Relaxed crystal structures

CsNdTa2O7 (P4/mmm), relaxed in r2SCAN:
{"group": "P4/mmm", "cell": {"a": 3.884, "c": 11.376}, "sites": [["Cs", "1a", 0, 0, 0], ["Nd", "1b", 0, 0, 0.5], ["Ta", "2h", 0.5, 0.5, 0.304], ["O", "1d", 0.5, 0.5, 0.5], ["O", "2h", 0.5, 0.5, 0.1467], ["O", "4i", 0, 0.5, 0.342]]}

Hf3Ta2O11 (P-1), relaxed in r2SCAN:
{"group": "P-1", "cell": {"a": 5.199, "b": 6.121, "c": 7.365, "alpha": 69.81, "beta": 59.3, "gamma": 65.9}, "sites": [["Ta", "2i", 0.2666, 0.8045, 0.1308], ["Hf", "2i", 0.5743, 0.7184, 0.5353], ["Hf", "1c", 0, 0.5, 0], ["O", "1a", 0, 0, 0], ["O", "2i", 0.608, 0.387, 0.1336], ["O", "2i", 0.3749, 0.6803, 0.3772], ["O", "2i", 0.1979, 0.0298, 0.599], ["O", "2i", 1.0049, 0.4243, 0.733], ["O", "2i", 0.7003, 0.8308, 0.9244]]}

Hf3Ta2O11 (P-1), relaxed in r2SCAN:
{"group": "P-1", "cell": {"a": 5.405, "b": 6.178, "c": 7.415, "alpha": 69.07, "beta": 57.17, "gamma": 65.15}, "sites": [["Hf", "2i", 0.2638, 0.8202, 0.1317], ["Ta", "2i", 0.5659, 0.7195, 0.5226], ["Hf", "1c", 0, 0.5, 0], ["O", "1a", 0, 0, 0], ["O", "2i", 0.5928, 0.3929, 0.1626], ["O", "2i", 0.35, 0.6792, 0.4092], ["O", "2i", 0.2276, 0.038, 0.5683], ["O", "2i", 0.0392, 0.4073, 0.7304], ["O", "2i", 0.7155, 0.8223, 0.9201]]}

Lu3TaO7 (Amm2), relaxed in r2SCAN:
{"group": "Amm2", "cell": {"a": 3.662, "b": 7.431, "c": 10.367}, "sites": [["Ta", "2a", 0, 0, 0], ["Lu", "2a", 0, 0, 0.5085], ["Lu", "4e", 0.5, 0.2409, 0.2366], ["O", "4d", 0, 0.2233, 0.1161], ["O", "4d", 0, 0.1813, 0.8664], ["O", "2b", 0.5, 0, 0.0636], ["O", "2b", 0.5, 0, 0.3651], ["O", "2b", 0.5, 0, 0.6387]]}

LuTaO4 (P21212), relaxed in r2SCAN:
{"group": "P2_12_12", "cell": {"a": 4.825, "b": 5.284, "c": 5.922}, "sites": [["Lu", "2a", 0, 0, 0.0797], ["Ta", "2b", 0, 0.5, 0.4079], ["O", "4c", 0.2139, 0.3468, 0.1608], ["O", "4c", 0.2402, 0.8166, 0.3837]]}

BiTaO4 (P21), relaxed in r2SCAN:
{"group": "P2_1", "cell": {"a": 5.684, "b": 5.131, "c": 5.054, "beta": 90.63}, "sites": [["Ta", "2a", 0.0314, 0.25, 0.2815], ["Bi", "2a", 0.5127, 0.2819, 0.7427], ["O", "2a", 0.3697, 0.1963, 0.1468], ["O", "2a", 0.9202, 0.0945, 0.9614], ["O", "2a", 0.1935, -0.002, 0.5461], ["O", "2a", 0.782, 0.0046, 0.4479]]}
